Relaxed surfaces of Ti3NbN4 (Pm-3m)

Miller indices refer to the conventional cell with roughly a = 4.3 Å. A slab's termination, or an adsorbate's site, needn't be the most stable one. Unless it was free, the lattice is the bulk crystal's, which may come from another functional.

A (100) slab with N2NbTi beyond the crystal's formula (N14Nb4Ti10), relaxed in r2SCAN:
28
Lattice="4.2842 0 0 0 4.2842 0 0 0 27.6325" pbc="T T F"
N 2.142 0 7.301
N 0 2.142 7.301
Nb 0 0 7.511
Ti 2.142 2.142 7.531
Ti 2.142 0 9.51
Ti 0 2.142 9.51
N 2.142 2.142 9.523
N 0 0 9.552
Ti 2.142 2.142 11.644
Nb 0 0 11.708
N 2.142 0 11.67
N 0 2.142 11.67
N 0 0 13.816
Ti 2.142 0 13.816
Ti 0 2.142 13.816
N 2.142 2.142 13.816
Nb 0 0 15.924
N 2.142 0 15.962
N 0 2.142 15.962
Ti 2.142 2.142 15.988
N 0 0 18.08
Ti 2.142 0 18.122
Ti 0 2.142 18.122
N 2.142 2.142 18.109
Nb 0 0 20.121
Ti 2.142 2.142 20.101
N 2.142 0 20.331
N 0 2.142 20.331

A (100) slab with N2Ti2 beyond the crystal's formula (N14Nb3Ti11), relaxed in r2SCAN:
28
Lattice="4.2842 0 0 0 4.2842 0 0 0 27.6325" pbc="T T F"
N 0 0 7.25
N 2.142 2.142 7.385
Ti 2.142 0 7.507
Ti 0 2.142 7.507
Nb 0 0 9.461
N 2.142 0 9.536
N 0 2.142 9.536
Ti 2.142 2.142 9.56
N 0 0 11.648
Ti 2.142 0 11.681
Ti 0 2.142 11.681
N 2.142 2.142 11.693
Nb 0 0 13.816
N 2.142 0 13.816
N 0 2.142 13.816
Ti 2.142 2.142 13.816
N 2.142 2.142 15.94
N 0 0 15.984
Ti 2.142 0 15.951
Ti 0 2.142 15.951
N 2.142 0 18.097
N 0 2.142 18.097
Ti 2.142 2.142 18.073
Nb 0 0 18.171
Ti 2.142 0 20.125
Ti 0 2.142 20.125
N 2.142 2.142 20.247
N 0 0 20.383
